Relaxed point defects in ZrHf2N4 (Pnma)

Each is one defect in a periodic cell, named by the atoms that it adds and removes. Nearby atoms may have rearranged, and its site needn't be the most stable one. Unless it was free, the lattice is the bulk crystal's, which may come from another functional.

One interstitial Hf atom (Hf25N48Zr12, charge +4), loosely relaxed in r2SCAN:
85
Lattice="0 9.4743 0 -9.2008 3.1581 0 0 3.1581 11.199" pbc="T T T"
N -2.977 4.112 0.302
N -3.188 7.106 0.271
N -3.019 10.123 0.272
N -0.596 0.819 1.012
N -0.577 3.942 1.014
N -0.661 7.12 0.99
Hf -8.269 5.547 1.162
Hf -8.315 8.673 1.204
Hf -8.334 11.853 1.211
Hf -5.262 7.123 1.308
Hf -5.396 4.039 1.424
Hf -5.385 10.19 1.384
Zr -2.175 5.556 1.734
Zr -2.213 8.682 1.748
Zr -1.974 2.369 1.936
N -4.262 2.377 1.987
N -7.183 3.955 2.316
N -7.131 7.111 2.286
N -7.175 10.279 2.315
N -4.512 5.55 2.376
N -4.513 8.691 2.391
N -0.003 5.528 3.22
N -9.194 5.521 3.264
N -0.009 8.712 3.264
N -2.509 3.939 3.486
N -2.551 7.113 3.468
N -2.522 10.279 3.492
Zr -6.923 5.549 3.91
Zr -6.909 8.686 3.928
Zr -7.027 11.809 3.987
Hf -3.742 5.513 4.311
Hf -0.636 7.098 4.337
Hf -3.863 11.815 4.31
Hf -0.596 3.97 4.372
Hf -3.764 8.68 4.378
Hf -0.651 10.267 4.438
N -5.352 3.883 4.503
N -5.343 7.13 4.582
N -5.354 10.303 4.582
N -7.78 7.124 5.439
N -7.882 10.247 5.389
N -7.783 13.4 5.477
N -1.254 2.353 5.932
N -1.343 5.526 5.874
N -1.347 8.719 5.904
N -4.004 5.494 6.434
N -3.918 11.832 6.49
Hf -5.64 3.801 6.612
Hf -5.656 7.222 6.632
N -3.966 8.631 6.563
Hf -8.552 8.705 6.895
Hf -5.432 10.244 6.852
Hf -8.557 11.843 6.939
Hf -8.491 5.514 6.951
Zr -2.097 3.816 7.154
Zr -2.14 7.229 7.171
Zr -2.402 10.272 7.364
N -6.529 5.54 7.789
N -6.663 8.693 7.822
N -6.65 11.779 7.781
N -0.086 3.952 7.999
N -0.126 7.094 7.993
N -9.094 13.426 8.096
Hf -4.2 5.492 8.368
N -4.621 10.258 8.871
N -2.091 8.713 8.955
N -2.087 11.816 8.959
N -4.87 13.268 8.985
N -2.273 5.527 9.148
N -4.818 7.135 9.204
Zr -6.936 10.253 9.546
Zr -6.978 13.399 9.538
Zr -6.965 7.109 9.586
Hf -3.882 8.738 10.035
Hf -0.845 10.271 10.015
Hf -3.898 11.825 10.027
Hf -0.922 3.946 10.052
Hf -0.899 7.119 10.052
N -8.551 8.689 10.2
N -8.521 11.803 10.24
N -8.539 15.022 10.255
Hf -3.866 5.582 10.878
N -6.073 5.524 11.106
N -6.097 8.701 11.114
N -6.049 11.847 11.087

One interstitial Zr atom (Hf24N48Zr13, charge +4), loosely relaxed in r2SCAN:
85
Lattice="0 9.4743 0 -9.2008 3.1581 0 0 3.1581 11.199" pbc="T T T"
N -2.983 4.12 0.298
N -3.191 7.103 0.273
N -3.016 10.103 0.283
N -0.594 0.819 1.009
N -0.58 3.941 1.013
N -0.662 7.12 0.99
Hf -8.269 5.546 1.164
Hf -8.316 8.673 1.205
Hf -8.331 11.855 1.209
Hf -5.26 7.12 1.308
Hf -5.393 4.036 1.425
Hf -5.389 10.182 1.392
Zr -2.179 5.554 1.736
Zr -2.206 8.676 1.754
Zr -1.974 2.366 1.938
N -4.271 2.371 2.006
N -7.182 3.956 2.317
N -7.131 7.107 2.286
N -7.177 10.278 2.317
N -4.511 5.548 2.38
N -4.523 8.687 2.401
N -0.002 5.526 3.22
N -9.2 5.52 3.26
N -0.01 8.711 3.261
N -2.51 3.938 3.486
N -2.551 7.113 3.47
N -2.523 10.278 3.494
Zr -6.92 5.549 3.915
Zr -6.906 8.683 3.927
Zr -7.028 11.809 3.99
Hf -3.742 5.514 4.316
Hf -0.634 7.097 4.336
Hf -3.866 11.816 4.311
Hf -0.596 3.969 4.371
Hf -3.762 8.681 4.383
Hf -0.652 10.266 4.439
N -5.353 3.887 4.505
N -5.338 7.123 4.591
N -5.356 10.302 4.586
N -7.779 7.126 5.437
N -7.88 10.249 5.387
N -7.785 13.401 5.474
N -1.253 2.354 5.932
N -1.342 5.526 5.871
N -1.348 8.717 5.904
N -3.996 5.482 6.441
N -3.915 11.838 6.494
Hf -5.637 3.803 6.614
N -3.966 8.643 6.56
Hf -5.651 7.222 6.65
Hf -8.552 8.706 6.89
Hf -5.433 10.255 6.851
Hf -8.555 11.845 6.936
Hf -8.491 5.513 6.95
Zr -2.097 3.819 7.152
Zr -2.14 7.229 7.174
Zr -2.404 10.275 7.361
N -6.531 5.532 7.789
N -6.666 8.705 7.814
N -6.651 11.786 7.786
N -0.078 3.952 7.998
N -0.123 7.096 7.989
N -9.095 13.425 8.095
Hf -4.191 5.496 8.37
N -4.618 10.262 8.87
N -2.09 8.712 8.953
N -2.087 11.818 8.958
N -4.868 13.276 8.999
N -2.256 5.527 9.126
N -4.831 7.166 9.138
Zr -6.936 10.257 9.544
Zr -6.982 13.401 9.54
Zr -6.967 7.117 9.581
Hf -0.917 3.944 10.046
Hf -0.898 7.116 10.048
Hf -3.887 8.734 10.03
Hf -0.846 10.268 10.015
Hf -3.897 11.818 10.029
N -8.545 8.691 10.201
N -8.524 11.802 10.242
N -8.543 15.023 10.252
Zr -3.871 5.564 10.879
N -6.091 5.532 11.11
N -6.088 8.696 11.11
N -6.05 11.844 11.091

N in place of one Hf atom (Hf23N49Zr12, charge +1), loosely relaxed in r2SCAN:
84
Lattice="0 9.4743 0 -9.2008 3.1581 0 0 3.1581 11.199" pbc="T T T"
N -2.939 3.947 0.173
N -3.253 7.058 0.319
N -3.23 10.308 0.333
N -0.61 0.811 0.944
N -0.664 7.113 0.917
N -0.545 3.929 0.959
Hf -8.25 5.57 1.136
Hf -5.298 7.066 1.224
Hf -8.298 8.684 1.173
Hf -5.309 10.326 1.226
Hf -8.358 11.798 1.165
Zr -2.321 8.679 1.649
Zr -2.118 2.379 1.66
Zr -2.136 5.468 1.679
N -6.901 3.953 2.186
N -5.495 3.95 2.166
N -7.125 7.129 2.241
N -7.154 10.261 2.228
N -4.913 5.133 2.347
N -4.625 8.696 2.348
N -4.934 2.761 2.359
N -9.141 5.506 3.174
N -0.054 5.528 3.151
N -9.164 11.866 3.187
N -2.555 3.935 3.336
N -2.617 7.055 3.332
N -2.604 10.325 3.33
Zr -6.891 8.684 3.867
Zr -6.918 5.562 3.967
Zr -6.923 11.804 3.964
Hf -0.667 3.945 4.319
Hf -0.693 7.11 4.299
Hf -3.79 8.681 4.329
Hf -0.683 10.272 4.323
Hf -3.743 11.865 4.435
Hf -3.751 5.505 4.456
N -5.286 7.056 4.607
N -5.288 10.317 4.597
N -5.264 3.96 4.718
N -7.843 7.104 5.311
N -7.86 10.25 5.298
N -7.86 13.416 5.323
N -1.372 2.368 5.799
N -1.375 5.532 5.781
N -1.375 8.69 5.801
N -3.903 8.661 6.528
N -3.861 5.548 6.577
N -3.861 11.826 6.555
Hf -8.553 5.52 6.848
Hf -8.548 8.685 6.831
Hf -5.416 10.264 6.836
Hf -8.553 11.838 6.843
Hf -5.424 3.954 6.871
Hf -5.43 7.119 6.853
Zr -2.315 3.962 7.321
Zr -2.298 7.114 7.273
Zr -2.339 10.258 7.296
N -6.643 5.522 7.777
N -6.647 8.688 7.767
N -6.63 11.83 7.762
N -0.077 3.947 7.902
N -0.046 7.099 7.94
N -0.021 10.255 7.943
N -4.555 10.247 8.813
N -4.55 13.425 8.831
N -4.671 7.103 8.91
N -2.062 5.513 8.984
N -2.067 8.692 8.973
N -2.043 11.831 9.027
Zr -6.941 10.25 9.483
Zr -6.912 13.431 9.507
Zr -6.825 7.101 9.6
Hf -0.785 3.951 9.941
Hf -0.819 10.257 9.933
Hf -3.94 11.832 9.93
Hf -3.929 5.551 10.044
Hf -0.893 7.101 9.987
Hf -3.939 8.661 10.041
N -8.5 8.667 10.184
N -8.477 11.826 10.21
N -8.497 15 10.195
N -6.009 5.382 10.888
N -6.034 8.838 10.898
N -5.951 11.85 11.026

N in place of one Hf atom (Hf23N49Zr12, charge -1), loosely relaxed in r2SCAN:
84
Lattice="0 9.4743 0 -9.2008 3.1581 0 0 3.1581 11.199" pbc="T T T"
N -2.854 3.942 0.078
N -3.232 7.066 0.313
N -3.27 10.272 0.315
N -0.718 0.81 0.912
N -0.671 7.066 0.934
N -0.545 3.956 0.994
Hf -8.273 5.486 1.226
Hf -5.278 7.045 1.222
Hf -8.306 8.678 1.181
Hf -5.279 10.333 1.233
Hf -8.35 11.877 1.255
Zr -2.121 2.397 1.707
N -4.849 3.945 1.734
Zr -2.15 5.494 1.691
Zr -2.273 8.681 1.688
N -4.634 2.765 2.276
N -7.317 3.93 2.317
N -4.634 5.125 2.268
N -7.109 7.05 2.257
N -7.144 10.317 2.251
N -4.657 8.681 2.361
N -0.215 8.662 3.142
N -0.134 2.378 3.165
N -0.019 5.525 3.194
N -2.555 3.958 3.376
N -2.641 7.046 3.358
N -2.648 10.306 3.361
Zr -6.929 5.47 3.935
Zr -6.93 8.676 3.892
Zr -6.92 11.869 3.937
Hf -0.724 7.096 4.344
Hf -3.835 8.664 4.32
Hf -0.736 10.257 4.332
Hf -0.685 3.939 4.364
Hf -3.762 5.497 4.427
Hf -3.758 11.853 4.416
N -5.318 7.034 4.611
N -5.32 10.324 4.602
N -5.341 3.947 4.662
N -7.867 7.096 5.329
N -7.896 10.254 5.314
N -7.924 13.403 5.315
N -1.395 2.354 5.822
N -1.407 5.536 5.82
N -1.385 8.685 5.834
N -3.922 8.651 6.528
N -3.884 11.828 6.55
N -3.891 5.528 6.573
Hf -8.552 5.512 6.85
Hf -5.413 10.259 6.841
Hf -5.406 3.947 6.877
Hf -5.447 7.104 6.851
Hf -8.546 8.678 6.853
Hf -8.561 11.827 6.853
Zr -2.33 3.957 7.334
Zr -2.322 7.102 7.304
Zr -2.351 10.252 7.326
N -6.645 5.506 7.779
N -6.645 8.68 7.778
N -6.632 11.829 7.767
N -0.107 3.934 7.884
N -0.039 7.091 7.964
N 0 10.254 7.97
N -4.518 10.25 8.796
N -4.511 13.417 8.812
N -4.638 7.094 8.894
N -2.049 5.505 8.981
N -2.05 8.697 8.972
N -2.034 11.818 9.036
Zr -6.937 10.245 9.5
Zr -6.916 13.432 9.511
Zr -6.767 7.1 9.677
Hf -0.757 3.942 9.947
Hf -3.92 11.839 9.948
Hf -0.888 7.086 10.027
Hf -3.911 8.654 10.044
Hf -0.814 10.256 9.962
Hf -3.899 5.547 10.065
N -8.477 8.643 10.22
N -8.476 11.824 10.225
N -8.486 15.005 10.238
N -5.968 5.358 10.853
N -5.976 8.846 10.857
N -5.954 11.832 11.029

N in place of one Hf atom (Hf23N49Zr12, charge -3), loosely relaxed in r2SCAN:
84
Lattice="0 9.4743 0 -9.2008 3.1581 0 0 3.1581 11.199" pbc="T T T"
N -3.204 3.932 0.235
N -3.23 7.14 0.187
N -3.263 10.223 0.162
N -0.753 0.792 0.96
N -0.722 3.959 0.982
N -0.725 7.102 0.965
Hf -8.378 5.522 1.24
Hf -5.264 7.126 1.215
Hf -8.366 8.679 1.214
Hf -5.301 10.269 1.197
Hf -8.352 11.831 1.211
Hf -5.265 3.95 1.3
Zr -2.279 2.355 1.737
Zr -2.296 5.531 1.718
Zr -2.306 8.68 1.671
N -7.178 3.961 2.189
N -7.15 7.099 2.2
N -7.156 10.262 2.207
N -4.489 2.333 2.277
N -4.473 5.576 2.271
N -4.592 8.698 2.365
N -0.04 2.363 3.202
N -9.169 8.677 3.231
N -0.006 8.678 3.211
N -2.551 3.945 3.433
N -2.547 7.116 3.407
N -2.579 10.26 3.41
Zr -6.856 8.675 3.896
Zr -6.931 11.863 3.949
Zr -6.908 5.482 3.955
Hf -0.651 7.093 4.349
Hf -0.675 10.258 4.344
N -5.341 3.96 4.411
Hf -0.655 3.953 4.369
Hf -3.831 5.483 4.385
Hf -3.743 8.674 4.378
Hf -3.869 11.86 4.375
N -5.305 7.098 4.619
N -5.332 10.294 4.626
N -7.901 13.405 5.304
N -7.811 7.064 5.355
N -7.833 10.269 5.352
N -1.249 5.483 5.833
N -1.352 8.677 5.835
N -1.25 2.366 5.877
N -3.689 5.709 6.498
N -3.75 11.709 6.52
N -3.885 8.684 6.555
Hf -8.514 5.501 6.84
Hf -5.336 7.101 6.829
Hf -8.5 8.646 6.879
Hf -5.425 10.384 6.859
Hf -8.482 11.807 6.863
Zr -2.389 3.943 7.215
Zr -2.251 7.098 7.255
Zr -2.324 10.261 7.254
N -5.769 4.395 7.715
N -6.619 8.643 7.814
N -6.568 5.6 7.94
N -6.76 11.551 7.942
N -9.135 7.067 8.002
N -0.052 7.067 7.959
N -9.049 13.4 8.041
N -4.805 13.563 8.741
N -4.584 10.254 8.816
N -4.596 7.104 8.87
N -2.065 5.485 8.992
N -2.032 8.699 9.01
N -2.074 11.84 8.957
Zr -6.993 13.34 9.381
Zr -6.898 7.082 9.547
Zr -6.97 10.207 9.511
Hf -4.015 11.915 9.842
Hf -0.859 3.933 9.965
Hf -3.906 5.601 10.003
Hf -0.865 7.095 9.995
Hf -3.927 8.726 9.954
Hf -0.864 10.263 9.999
N -8.534 8.663 10.271
N -8.556 11.779 10.272
N -8.559 14.994 10.287
N -5.998 5.578 11.024
N -5.95 8.676 10.969
N -5.986 11.842 10.971

N in place of one Zr atom (Hf24N49Zr11, charge +1), loosely relaxed in r2SCAN:
84
Lattice="0 9.4743 0 -9.2008 3.1581 0 0 3.1581 11.199" pbc="T T T"
N -3.235 3.892 0.238
N -3.171 10.26 0.211
N -3.266 7.038 0.284
N -0.706 3.947 0.943
N -0.711 7.087 0.963
N -0.713 0.734 1.067
Hf -8.378 5.514 1.237
Hf -5.277 7.086 1.237
Hf -8.375 8.653 1.229
Hf -5.278 10.237 1.241
Hf -5.259 3.933 1.29
Hf -8.357 11.797 1.26
Zr -2.297 2.345 1.709
Zr -2.292 5.505 1.695
Zr -2.314 8.64 1.705
N -7.152 3.931 2.222
N -7.169 7.088 2.207
N -7.147 10.247 2.196
N -4.587 8.678 2.346
N -4.589 2.344 2.375
N -4.627 5.517 2.401
N -0.03 2.403 3.182
N -9.146 11.801 3.234
N -9.182 8.662 3.252
N -2.573 3.95 3.412
N -2.568 7.106 3.389
N -2.584 10.244 3.385
Zr -6.851 5.516 3.882
Zr -6.865 8.668 3.864
Zr -6.852 11.845 3.935
Hf -0.683 7.12 4.327
Hf -0.678 10.271 4.291
Hf -0.712 3.929 4.39
Hf -3.77 5.523 4.393
Hf -3.791 8.694 4.369
Hf -3.758 11.839 4.393
N -5.36 7.135 4.594
N -5.333 10.262 4.607
N -5.31 3.943 4.672
N -7.894 13.432 5.337
N -7.827 7.097 5.412
N -7.81 10.263 5.386
N -1.286 2.257 5.759
N -1.338 5.634 5.805
N -1.379 8.695 5.842
N -3.972 5.694 6.509
N -3.939 8.685 6.54
N -3.931 11.742 6.532
Hf -8.498 5.441 6.715
Hf -8.451 8.808 6.708
Hf -5.534 7.105 6.786
Hf -5.429 10.273 6.804
Hf -5.119 3.967 6.913
Hf -8.549 11.865 6.889
Zr -2.427 7.224 7.177
Zr -2.269 10.507 7.257
N -6.7 5.573 7.826
N -6.646 11.847 7.79
N -0.382 3.992 7.943
N -1.341 4.766 7.874
N -6.709 8.639 7.852
N -9.141 10.228 7.998
N -9.154 13.469 8.011
N -1.992 5.382 8.793
N -4.599 7.092 8.826
N -4.673 10.232 8.856
N -4.744 13.41 8.946
N -2.031 8.626 9.008
N -2.021 11.725 9.169
Zr -6.946 13.419 9.426
Zr -6.906 10.255 9.476
Zr -6.88 7.107 9.576
Hf -3.924 8.669 9.936
Hf -3.948 11.816 9.942
Hf -4.022 5.519 9.973
Hf -0.776 7.142 9.963
Hf -0.862 10.212 9.989
Hf -0.906 3.805 10.198
N -8.594 8.549 10.21
N -8.494 11.778 10.244
N -8.511 15.037 10.266
N -5.934 5.532 10.944
N -6.011 8.67 10.963
N -5.984 11.818 10.968

N in place of one Zr atom (Hf24N49Zr11, charge -1), loosely relaxed in r2SCAN:
84
Lattice="0 9.4743 0 -9.2008 3.1581 0 0 3.1581 11.199" pbc="T T T"
N -3.217 3.883 0.232
N -3.186 10.252 0.227
N -3.254 7.037 0.28
N -0.703 0.761 1.032
N -0.708 3.958 0.954
N -0.697 7.106 0.965
Hf -8.354 5.514 1.239
Hf -5.259 7.085 1.242
Hf -8.354 8.657 1.209
Hf -5.267 10.25 1.237
Hf -8.341 11.812 1.248
Hf -5.244 3.938 1.276
Zr -2.276 2.348 1.709
Zr -2.282 5.509 1.689
Zr -2.312 8.652 1.691
N -7.135 3.957 2.211
N -7.155 7.093 2.206
N -7.137 10.247 2.192
N -4.577 8.68 2.345
N -4.574 2.352 2.375
N -4.583 5.516 2.385
N -0.015 2.411 3.208
N -9.173 8.655 3.212
N -9.092 11.853 3.23
N -2.572 3.951 3.421
N -2.557 7.123 3.363
N -2.574 10.247 3.377
Zr -6.883 5.522 3.915
Zr -6.869 8.672 3.866
Zr -6.871 11.855 3.939
Hf -0.662 7.11 4.27
Hf -0.677 10.274 4.311
Hf -0.727 3.953 4.409
Hf -3.763 5.528 4.393
Hf -3.779 8.694 4.374
Hf -3.754 11.834 4.403
N -5.365 7.139 4.595
N -5.326 10.252 4.6
N -5.308 3.955 4.681
N -7.902 13.444 5.35
N -7.858 7.101 5.398
N -7.8 10.274 5.383
N -1.303 5.712 5.706
N -1.325 2.258 5.76
N -1.385 8.701 5.826
N -3.964 5.689 6.509
N -3.94 8.683 6.546
N -3.961 11.723 6.534
Hf -8.545 8.773 6.723
Hf -8.56 5.491 6.778
Hf -5.512 7.113 6.797
Hf -5.477 10.26 6.793
Hf -5.098 3.969 6.918
Hf -8.547 11.871 6.865
Zr -2.315 7.144 7.135
Zr -2.311 10.467 7.26
N -6.703 5.561 7.81
N -6.728 8.661 7.836
N -6.664 11.841 7.798
N -1.568 4.527 7.883
N -0.052 7.083 7.942
N -0.32 4.068 7.987
N -9.184 13.456 7.997
N -1.966 5.364 8.935
N -4.668 7.086 8.865
N -4.669 10.237 8.853
N -2.033 8.618 9.022
N -4.743 13.406 8.953
N -2.031 11.695 9.208
Zr -6.95 13.427 9.426
Zr -6.901 10.253 9.504
Zr -6.881 7.117 9.57
Hf -3.923 8.664 9.927
Hf -3.949 11.81 9.945
Hf -3.98 5.518 9.956
Hf -0.789 7.08 9.967
Hf -0.864 10.184 9.987
Hf -0.902 3.818 10.143
N -8.486 11.769 10.226
N -8.496 15.034 10.241
N -8.506 8.63 10.27
N -5.947 5.525 10.968
N -5.958 8.668 10.976
N -5.981 11.813 10.981

N in place of one Zr atom (Hf24N49Zr11, charge -3), loosely relaxed in r2SCAN:
84
Lattice="0 9.4743 0 -9.2008 3.1581 0 0 3.1581 11.199" pbc="T T T"
N -3.232 3.895 0.261
N -3.268 7.033 0.301
N -3.239 10.219 0.255
N -0.708 3.962 0.949
N -0.715 0.774 0.956
N -0.7 7.111 0.951
Hf -8.351 5.508 1.221
Hf -8.334 8.664 1.202
Hf -5.27 10.245 1.246
Hf -8.354 11.827 1.215
Hf -5.251 3.934 1.282
Hf -5.26 7.079 1.26
Zr -2.249 2.346 1.703
Zr -2.268 5.511 1.697
Zr -2.307 8.663 1.678
N -7.146 3.964 2.204
N -7.166 7.091 2.206
N -7.154 10.249 2.188
N -4.608 2.349 2.397
N -4.598 5.512 2.408
N -4.619 8.677 2.381
N -0.05 2.405 3.171
N -9.198 8.661 3.17
N -9.107 11.866 3.197
N -2.577 3.935 3.408
N -2.563 7.125 3.351
N -2.573 10.237 3.362
Zr -6.892 5.52 3.938
Zr -6.872 8.672 3.874
Zr -6.88 11.852 3.918
Hf -0.67 7.122 4.261
Hf -0.669 10.286 4.31
Hf -0.732 3.979 4.403
Hf -3.752 5.517 4.407
Hf -3.767 8.674 4.391
Hf -3.755 11.821 4.402
N -5.346 7.122 4.621
N -5.317 10.244 4.613
N -5.294 3.948 4.7
N -7.807 10.27 5.338
N -7.903 13.438 5.317
N -7.861 7.091 5.36
N -1.292 5.671 5.623
N -1.328 2.248 5.762
N -1.376 8.686 5.817
N -3.952 5.664 6.52
N -3.945 11.704 6.54
N -3.933 8.678 6.556
Hf -8.625 5.581 6.838
Hf -5.485 7.108 6.809
Hf -8.573 8.771 6.755
Hf -5.471 10.246 6.791
Hf -8.539 11.893 6.823
Hf -5.082 3.937 6.932
Zr -2.262 6.971 7.215
Zr -2.305 10.379 7.267
N -6.701 5.565 7.801
N -6.713 8.673 7.814
N -6.65 11.855 7.776
N -0.271 4.088 7.949
N -0.037 7.111 7.93
N -1.65 4.574 8.006
N -9.177 13.441 7.985
N -4.675 7.088 8.886
N -4.673 10.236 8.867
N -2.032 8.651 9.035
N -4.725 13.421 8.968
N -1.953 5.559 9.052
N -2.04 11.639 9.207
Zr -6.948 13.439 9.424
Zr -6.895 10.258 9.504
Zr -6.89 7.124 9.559
Hf -3.918 8.674 9.94
Hf -0.924 3.8 9.976
Hf -3.958 5.536 9.985
Hf -0.785 7.078 9.983
Hf -0.838 10.161 9.981
Hf -3.945 11.818 9.958
N -8.465 8.667 10.247
N -8.451 11.794 10.222
N -8.475 15.016 10.225
N -5.955 5.536 10.987
N -5.951 8.674 10.986
N -5.978 11.811 10.992

N in place of one Zr atom (Hf24N49Zr11, charge -5), loosely relaxed in r2SCAN:
84
Lattice="0 9.4743 0 -9.2008 3.1581 0 0 3.1581 11.199" pbc="T T T"
N -3.321 3.951 0.408
N -3.303 7.072 0.369
N -3.311 10.255 0.393
N -0.704 0.799 0.796
N -0.731 3.978 0.901
N -0.718 7.059 0.883
Hf -8.401 5.524 1.197
Hf -8.368 8.675 1.191
Hf -8.371 11.842 1.169
Hf -5.326 3.947 1.304
Hf -5.308 7.099 1.315
Hf -5.316 10.259 1.303
Zr -2.23 2.368 1.728
Zr -2.242 5.524 1.707
Zr -2.223 8.69 1.695
N -7.244 3.957 2.24
N -7.231 7.078 2.219
N -7.239 10.267 2.216
N -4.826 2.372 2.531
N -4.796 5.518 2.527
N -4.821 8.683 2.51
N -0.239 8.68 2.993
N -0.249 2.422 3.08
N -0.115 5.483 3.131
N -2.634 7.134 3.326
N -2.641 3.941 3.441
N -2.64 10.259 3.352
Zr -6.838 5.507 3.913
Zr -6.89 8.673 3.882
Zr -6.813 11.839 3.908
Hf -0.705 7.128 4.243
Hf -0.682 10.27 4.256
Hf -3.772 5.536 4.43
Hf -3.791 8.677 4.405
Hf -3.79 11.833 4.435
Hf -0.779 3.941 4.457
N -5.35 7.125 4.686
N -5.334 10.242 4.697
N -5.292 3.951 4.783
N -7.895 13.36 5.174
N -7.892 7.079 5.283
N -7.87 10.269 5.253
N -1.44 5.763 5.57
N -1.252 2.131 5.753
N -1.351 8.698 5.783
N -1.377 4.743 6.514
N -3.92 5.677 6.551
N -3.874 8.665 6.588
N -3.87 11.684 6.562
Hf -8.526 5.538 6.84
Hf -5.429 7.114 6.838
Hf -8.596 8.651 6.802
Hf -8.502 11.829 6.755
Hf -5.4 10.257 6.858
Hf -4.992 3.969 6.994
Zr -2.206 10.342 7.171
Zr -2.266 6.938 7.288
N -6.57 5.423 7.696
N -6.646 8.7 7.773
N -6.623 11.818 7.764
N -0.064 7.093 7.87
N -9.162 13.389 7.925
N -8.74 7.045 8.183
N -4.663 7.08 8.927
N -4.671 10.251 8.957
N -4.695 13.403 9.042
N -2.033 8.663 9.067
N -2.007 11.752 9.179
N -2.024 5.614 9.261
Zr -6.906 13.4 9.45
Zr -6.93 7.087 9.49
Zr -6.873 10.247 9.53
Hf -0.852 3.947 9.747
Hf -0.772 7.116 9.945
Hf -0.799 10.243 9.931
Hf -3.927 8.667 9.997
Hf -3.889 11.813 10.028
Hf -3.916 5.53 10.053
N -8.423 8.751 10.243
N -8.418 11.808 10.197
N -8.421 14.882 10.233
N -5.983 5.542 11.04
N -5.958 8.672 11.017
N -5.978 11.82 11.04

N in place of one Zr atom (Hf24N49Zr11, charge -2, atomic moments summing to 0.7 μB), loosely relaxed in r2SCAN:
84
Lattice="0 9.4743 0 -9.2008 3.1581 0 0 3.1581 11.199" pbc="T T T"
N -3.22 3.888 0.243
N -3.213 10.232 0.248
N -3.261 7.033 0.286
N -0.709 3.958 0.948
N -0.705 0.764 0.997
N -0.699 7.107 0.958
Hf -8.351 5.513 1.23
Hf -8.341 8.658 1.201
Hf -5.267 10.247 1.241
Hf -8.342 11.817 1.233
Hf -5.247 3.933 1.279
Hf -5.258 7.081 1.252
Zr -2.264 2.346 1.711
Zr -2.272 5.509 1.691
Zr -2.313 8.657 1.679
N -7.138 3.963 2.211
N -7.159 7.092 2.208
N -7.145 10.246 2.191
N -4.587 2.35 2.385
N -4.588 5.514 2.395
N -4.595 8.678 2.362
N -0.034 2.41 3.188
N -9.184 8.654 3.186
N -9.087 11.864 3.219
N -2.575 3.943 3.414
N -2.559 7.125 3.354
N -2.572 10.241 3.371
Zr -6.889 5.524 3.93
Zr -6.87 8.674 3.872
Zr -6.876 11.855 3.932
Hf -0.662 7.115 4.256
Hf -0.669 10.283 4.309
Hf -0.729 3.969 4.406
Hf -3.755 5.525 4.399
Hf -3.771 8.684 4.381
Hf -3.755 11.828 4.404
N -5.354 7.132 4.609
N -5.319 10.248 4.608
N -5.301 3.954 4.691
N -7.904 13.445 5.339
N -7.859 7.096 5.38
N -7.801 10.274 5.36
N -1.294 5.693 5.652
N -1.329 2.25 5.761
N -1.383 8.689 5.819
N -3.956 5.681 6.515
N -3.955 11.715 6.538
N -3.932 8.679 6.552
Hf -8.568 8.771 6.744
Hf -8.598 5.538 6.815
Hf -5.501 7.113 6.804
Hf -5.477 10.252 6.793
Hf -8.543 11.882 6.843
Hf -5.094 3.955 6.926
Zr -2.29 7.073 7.161
Zr -2.309 10.423 7.259
N -6.703 5.565 7.809
N -6.723 8.669 7.825
N -6.658 11.845 7.788
N -1.597 4.566 7.92
N -0.055 7.099 7.932
N -0.299 4.071 7.965
N -9.184 13.444 7.992
N -4.674 7.087 8.876
N -4.674 10.236 8.86
N -1.961 5.447 9.014
N -2.038 8.635 9.021
N -4.737 13.414 8.963
N -2.031 11.681 9.208
Zr -6.95 13.43 9.429
Zr -6.903 10.255 9.508
Zr -6.881 7.117 9.568
Hf -3.925 8.67 9.933
Hf -3.96 5.527 9.967
Hf -0.801 7.071 9.97
Hf -0.854 10.171 9.985
Hf -3.946 11.815 9.95
Hf -0.902 3.809 10.074
N -8.474 11.778 10.223
N -8.483 15.014 10.238
N -8.491 8.644 10.258
N -5.951 5.531 10.98
N -5.958 8.673 10.982
N -5.984 11.814 10.988

N in place of one Zr atom (Hf24N49Zr11, charge -4, atomic moments summing to 0.8 μB), loosely relaxed in r2SCAN:
84
Lattice="0 9.4743 0 -9.2008 3.1581 0 0 3.1581 11.199" pbc="T T T"
N -3.315 3.93 0.387
N -3.292 7.07 0.357
N -3.308 10.253 0.388
N -0.707 0.809 0.816
N -0.726 3.975 0.916
N -0.714 7.056 0.908
Hf -8.401 5.519 1.194
Hf -8.374 8.667 1.204
Hf -8.367 11.842 1.161
Hf -5.321 3.942 1.286
Hf -5.306 7.093 1.307
Hf -5.322 10.252 1.299
Zr -2.237 2.374 1.719
Zr -2.284 5.534 1.699
Zr -2.231 8.69 1.697
N -7.237 3.952 2.238
N -7.222 7.068 2.222
N -7.248 10.273 2.221
N -4.751 5.508 2.492
N -4.825 8.68 2.506
N -4.838 11.838 2.525
N -0.235 8.718 3.004
N -0.191 2.43 3.126
N -0.06 5.479 3.205
N -2.618 7.16 3.281
N -2.634 3.897 3.402
N -2.641 10.26 3.367
Zr -6.877 5.501 3.912
Zr -6.887 8.659 3.893
Zr -6.799 11.848 3.891
Hf -0.654 7.182 4.196
Hf -0.688 10.296 4.292
Hf -0.782 3.956 4.421
Hf -3.825 5.515 4.435
Hf -3.781 8.652 4.389
Hf -3.79 11.814 4.418
N -5.336 7.098 4.678
N -5.359 10.235 4.701
N -5.305 3.937 4.764
N -7.894 13.366 5.199
N -7.857 7.07 5.331
N -7.922 10.201 5.291
N -1.888 5.843 5.357
N -1.255 2.211 5.773
N -1.31 8.7 5.8
N -1.282 5.139 6.322
N -3.971 5.6 6.623
N -3.86 8.644 6.57
N -3.865 11.68 6.555
Hf -8.51 5.514 6.836
Hf -5.415 7.059 6.837
Hf -8.511 11.818 6.778
Hf -8.424 8.644 6.916
Hf -5.358 10.237 6.862
Hf -5.061 3.916 6.994
Zr -2.199 10.364 7.213
Zr -2.3 6.963 7.314
N -6.592 5.427 7.751
N -6.58 8.686 7.831
N -6.61 11.804 7.769
N -9.188 10.249 7.923
N -9.163 13.386 7.939
N -8.804 7.055 8.143
N -4.621 7.072 8.906
N -4.645 10.248 8.948
N -4.709 13.385 9.044
N -2.024 8.651 9.053
N -2.015 5.594 9.213
N -2.004 11.741 9.17
Zr -6.93 7.078 9.494
Zr -6.869 10.262 9.539
Zr -6.913 13.402 9.471
Hf -0.864 3.931 9.776
Hf -0.763 7.097 9.946
Hf -3.909 5.51 10.03
Hf -3.919 8.657 9.987
Hf -0.798 10.23 9.951
Hf -3.887 11.809 10.025
N -8.423 8.725 10.245
N -8.423 11.815 10.224
N -8.443 14.902 10.239
N -5.991 5.537 11.025
N -5.951 8.663 11.004
N -5.977 11.806 11.041
